Relaxed structures from a DFT study of the Σ3 (11-1)/(-1-15)[1-10] asymmetric tilt grain boundary in rock-salt TaC

They can include metastable forms and reference structures, such as a clean host or a free molecule. Learned potentials proposed many of the starting structures, and made any amorphous part.

One form of the boundary (33 C and 33 Ta atoms), relaxed in r2SCAN:
66
Lattice="3.155 0 0 1.5775 8.197 0.0054 -1.5775 -0.461 28.6886" pbc="T T T"
C 0.789 4.098 0
C 2.366 6.858 0.004
Ta 0.789 0.449 1.263
Ta 2.366 3.176 1.273
Ta 3.944 5.908 1.274
C 0.789 2.291 2.559
C 2.366 5.029 2.58
C 3.944 7.713 2.594
Ta 2.366 1.361 3.8
Ta 0.789 4.132 3.89
Ta 2.366 6.844 3.972
C 0.789 0.422 5.135
C 2.366 3.256 5.128
C 3.944 5.907 5.248
Ta 0.789 2.211 6.174
Ta 2.366 4.995 6.52
Ta 3.944 7.806 6.515
C 2.366 1.688 7.766
C 2.366 7.282 8.003
Ta 0.789 3.162 8.624
C 2.366 4.603 8.78
Ta 0.789 6.12 9.082
C 2.366 7.717 9.459
Ta 2.366 1.018 10.064
C 0.789 2.5 10.574
Ta 2.366 4.041 11.014
C 0.789 5.571 11.308
Ta 2.366 7.062 11.689
C 2.366 0.363 12.19
Ta 0.789 1.876 12.615
C 2.366 3.413 13.084
Ta 0.789 4.951 13.527
C 2.366 6.476 13.875
Ta 2.366 -0.221 14.344
C 0.789 1.279 14.814
Ta 2.366 2.804 15.161
C 0.789 4.342 15.605
Ta 2.366 5.879 16.074
C 0.789 7.392 16.499
Ta 0.789 0.693 17
C 2.366 2.184 17.38
Ta 0.789 3.714 17.675
C 2.366 5.255 18.115
Ta 0.789 6.737 18.625
C 0.789 0.038 19.23
Ta 2.366 1.635 19.607
C 0.789 3.152 19.909
Ta 2.366 4.593 20.065
C 0.789 0.473 20.686
C 0.789 6.067 20.923
Ta -0.789 -0.051 22.174
Ta 0.789 2.76 22.169
Ta 2.366 5.544 22.514
C -0.789 1.848 23.441
C 0.789 4.499 23.561
C 2.366 7.333 23.554
Ta 0.789 0.911 24.717
Ta 2.366 3.623 24.798
Ta 0.789 6.394 24.888
C -0.789 0.042 26.095
C 0.789 2.726 26.108
C 2.366 5.464 26.13
Ta -0.789 1.847 27.415
Ta 0.789 4.579 27.416
Ta 2.366 7.306 27.426
C 0.789 0.897 28.685

One form of the boundary (34 C and 34 Ta atoms), relaxed in r2SCAN:
68
Lattice="3.155 0 0 1.5775 8.197 0.0009 1.5775 -0.4922 29.8927" pbc="T T T"
C 0.789 1.366 0.002
C 2.366 4.098 0
C 3.944 6.835 -0.002
Ta 2.366 0.448 1.246
Ta 0.789 3.185 1.244
Ta 2.366 5.928 1.252
C 2.366 2.271 2.587
C 3.944 5.021 2.582
C 2.366 7.738 2.595
Ta 0.789 1.348 3.885
Ta 2.366 4.117 3.891
Ta 3.944 6.835 3.928
C 3.944 3.208 5.071
C 2.366 0.444 5.161
C 2.366 5.923 5.165
Ta 2.366 2.321 6.337
Ta 3.944 5.01 6.47
Ta 2.366 7.709 6.484
C 3.944 3.259 7.663
C 2.366 0.418 7.873
C 2.366 5.793 8.007
Ta 0.789 1.536 8.707
Ta 3.944 4.68 9.356
C 2.366 6.218 9.47
Ta 3.944 7.637 10.331
C 0.789 0.956 10.737
Ta 2.366 2.478 11.18
C 3.944 3.997 11.486
Ta 2.366 5.471 11.913
C 3.944 7.027 12.364
Ta 0.789 0.357 12.799
C 2.366 1.871 13.266
Ta 3.944 3.407 13.634
C 2.366 4.915 14.07
Ta 3.944 6.44 14.458
C 0.789 -0.245 14.946
Ta 2.366 1.268 15.435
C 3.944 2.793 15.823
Ta 2.366 4.301 16.259
C 3.944 5.837 16.627
Ta 5.521 7.351 17.093
C 2.366 0.681 17.528
Ta 3.944 2.236 17.979
C 2.366 3.711 18.407
Ta 3.944 5.23 18.713
C 5.521 6.752 19.156
Ta 2.366 0.071 19.562
C 3.944 1.49 20.422
Ta 2.366 3.028 20.537
Ta 5.521 6.171 21.186
C 3.944 1.915 21.885
C 3.944 7.29 22.02
C 2.366 4.449 22.23
Ta 3.944 -0.002 23.409
Ta 2.366 2.698 23.423
Ta 3.944 5.387 23.556
C 3.944 1.785 24.728
C 3.944 7.264 24.732
C 2.366 4.5 24.822
Ta 2.366 0.873 25.965
Ta 3.944 3.591 26.002
Ta 5.521 6.359 26.008
C 3.944 -0.03 27.298
C 2.366 2.687 27.311
C 3.944 5.437 27.306
Ta 3.944 1.78 28.641
Ta 5.521 4.523 28.649
Ta 3.944 7.26 28.647

One form of the boundary (34 C and 34 Ta atoms), relaxed in r2SCAN:
68
Lattice="3.155 0 0 1.5775 8.197 0.0027 0 -3.3725 30.0004" pbc="T T T"
C 2.366 1.364 0.001
C 0.789 4.098 0
C 2.366 6.843 0
Ta 0.789 0.458 1.267
Ta 2.366 3.189 1.263
Ta 3.944 5.912 1.258
C 0.789 2.279 2.587
C 2.366 5.01 2.581
C 3.944 7.739 2.574
Ta 2.366 1.344 3.909
Ta 3.944 4.109 3.892
Ta 2.366 6.85 3.882
C 2.366 3.193 5.112
C 0.789 0.473 5.195
C 3.944 5.923 5.18
Ta 2.366 -0.522 6.347
Ta 0.789 2.308 6.404
Ta 2.366 4.994 6.407
C 2.366 6.951 7.794
C 2.366 2.915 7.87
C 2.366 5.733 8.631
Ta 3.944 4.099 8.735
Ta 2.366 -0.846 9.443
C 0.789 0.581 9.885
Ta 2.366 1.989 10.314
C 3.944 3.596 10.743
Ta 2.366 5.162 11.174
C 3.944 6.655 11.53
Ta 0.789 -0.06 12.038
C 2.366 1.489 12.434
Ta 3.944 3.039 12.812
C 2.366 4.534 13.275
Ta 3.944 6.044 13.701
C 0.789 -0.629 14.164
Ta 2.366 0.913 14.582
C 3.944 2.417 15.001
Ta 2.366 3.921 15.419
C 3.944 5.463 15.838
Ta 0.789 -1.209 16.301
C 2.366 0.3 16.727
Ta 0.789 1.796 17.189
C 2.366 3.345 17.568
Ta 3.944 4.894 17.963
C 0.789 -1.82 18.472
Ta 2.366 -0.328 18.827
C 0.789 1.238 19.258
Ta 2.366 2.845 19.688
C 3.944 4.253 20.116
Ta 2.366 5.681 20.559
Ta 0.789 0.735 21.266
C 2.366 -0.899 21.371
C 2.366 1.919 22.132
C 2.366 -2.117 22.208
Ta 2.366 -0.159 23.594
Ta 3.944 2.526 23.598
Ta 2.366 5.357 23.655
C 0.789 -1.089 24.821
C 3.944 4.361 24.806
C 2.366 1.641 24.889
Ta 2.366 -2.016 26.119
Ta 0.789 0.726 26.11
Ta 2.366 3.491 26.093
C 0.789 -2.905 27.427
C 2.366 -0.175 27.42
C 3.944 2.556 27.415
Ta 0.789 -1.078 28.743
Ta 2.366 1.646 28.739
Ta 3.944 4.377 28.734

One form of the boundary (64 C and 64 Ta atoms), relaxed in r2SCAN:
128
Lattice="6.31 0 0.0003 -1.5775 8.197 0.0011 0.0039 1.4761 28.1203" pbc="T T T"
C 3.941 1.371 -0.002
C -0.789 4.098 0
C 2.366 4.098 0
C 0.793 6.83 0.002
C 3.94 6.832 0.007
Ta 2.354 0.452 1.259
Ta 5.534 0.458 1.264
Ta 0.786 3.185 1.26
Ta 3.946 3.174 1.266
Ta -0.797 5.918 1.252
Ta 2.376 5.92 1.272
C 2.368 2.274 2.583
C 5.52 2.275 2.577
C 0.789 5.012 2.578
C 3.944 5.006 2.579
C -0.787 7.744 2.586
C 2.365 7.745 2.591
Ta 0.789 1.395 3.885
Ta 3.946 1.376 3.898
Ta 2.368 4.106 3.889
Ta 5.519 4.093 3.87
Ta 0.773 6.836 3.9
Ta 3.959 6.831 3.893
C 2.37 0.466 5.129
C 5.518 0.45 5.115
C 2.367 5.933 5.103
C 0.8 3.207 5.203
C 3.933 3.209 5.199
C -0.789 5.921 5.214
Ta 2.371 2.224 6.376
Ta 5.516 2.249 6.393
Ta 0.796 5.008 6.354
Ta 3.936 5.008 6.358
Ta -0.798 7.784 6.416
Ta 2.369 7.669 6.476
C 5.525 4.217 7.744
C 0.783 8.405 7.857
C 3.947 8.41 7.864
C 2.364 5.717 7.952
C 5.521 3.022 8.618
Ta 0.812 1.438 8.695
Ta 3.92 1.438 8.698
C 2.366 2.995 8.781
Ta 0.8 4.565 9.353
Ta 3.941 4.568 9.352
C 2.37 6.163 9.368
C -0.784 6.067 9.769
Ta 0.759 7.506 10.236
Ta 3.977 7.496 10.23
C 0.789 0.876 10.69
C 3.946 0.869 10.688
Ta 2.367 2.45 11.077
Ta 5.52 2.423 11.08
C 0.796 3.93 11.473
C 3.942 3.926 11.472
Ta -0.785 5.401 11.915
Ta 2.373 5.433 11.933
C 0.792 6.948 12.349
C 3.945 6.95 12.347
Ta -0.79 8.463 12.734
Ta 2.365 8.5 12.738
C 2.368 1.792 13.205
C 5.524 1.8 13.194
Ta 0.79 3.299 13.63
Ta 3.954 3.323 13.632
C -0.786 4.839 14.06
C 2.369 4.839 14.06
Ta 0.784 6.354 14.488
Ta 3.948 6.378 14.49
C -0.786 7.878 14.926
C 2.37 7.886 14.915
Ta 2.373 1.177 15.382
Ta 5.528 1.214 15.386
C 0.793 2.727 15.773
C 3.946 2.729 15.771
Ta 2.365 4.244 16.187
Ta 5.523 4.276 16.205
C 3.942 5.747 16.647
C 0.796 5.751 16.648
Ta 2.371 7.227 17.044
Ta -0.782 7.255 17.04
C 0.792 8.808 17.432
C 3.949 8.801 17.43
Ta 0.761 2.181 17.89
Ta 3.979 2.172 17.884
C 5.522 3.611 18.351
C 2.368 3.514 18.752
Ta 0.797 5.109 18.768
Ta 3.938 5.112 18.767
C 2.372 6.682 19.339
Ta 0.818 8.239 19.422
Ta 3.926 8.239 19.425
C -0.783 6.655 19.502
C 2.374 3.96 20.168
C 0.791 1.267 20.256
C 3.955 1.272 20.263
C -0.787 5.46 20.376
Ta 2.369 2.008 21.644
Ta 5.536 1.893 21.705
Ta -0.778 7.428 21.727
Ta 2.367 7.453 21.744
Ta 0.802 4.669 21.762
Ta 3.942 4.669 21.766
C 5.527 3.757 22.906
C 0.805 6.468 22.921
C 3.938 6.47 22.918
C 2.371 3.744 23.017
C -0.78 9.227 23.005
C 2.368 9.211 22.991
Ta 0.779 2.846 24.227
Ta 3.965 2.842 24.22
Ta 2.37 5.571 24.231
Ta 0.792 8.302 24.222
Ta 3.949 8.283 24.235
Ta -0.781 5.585 24.25
C 2.373 1.933 25.529
C 5.525 1.933 25.534
C 0.794 4.671 25.541
C 3.949 4.666 25.542
C -0.782 7.403 25.543
C 2.37 7.403 25.537
Ta 2.362 3.757 26.848
Ta 5.535 3.76 26.868
Ta 0.792 6.503 26.854
Ta 3.952 6.492 26.86
Ta -0.796 9.22 26.856
Ta 2.384 9.225 26.861
C 0.798 2.845 28.113

The cleaved cell (6 C and 6 Ta atoms), relaxed in r2SCAN:
12
Lattice="1.5775 2.7323 0 -1.5775 2.7323 0 0 0 28.4564" pbc="T T F"
Ta 0.001 3.643 7.297
C -1.577 2.732 8.433
Ta 0.001 1.821 9.737
C 0.001 3.643 11.053
Ta -1.577 2.732 12.374
C 0.001 1.821 13.62
Ta 0.001 3.643 14.901
C -1.577 2.732 16.209
Ta 0.001 1.821 17.549
C 0.001 3.643 18.708
Ta -1.577 2.732 20.219
C 0.001 1.821 21.16
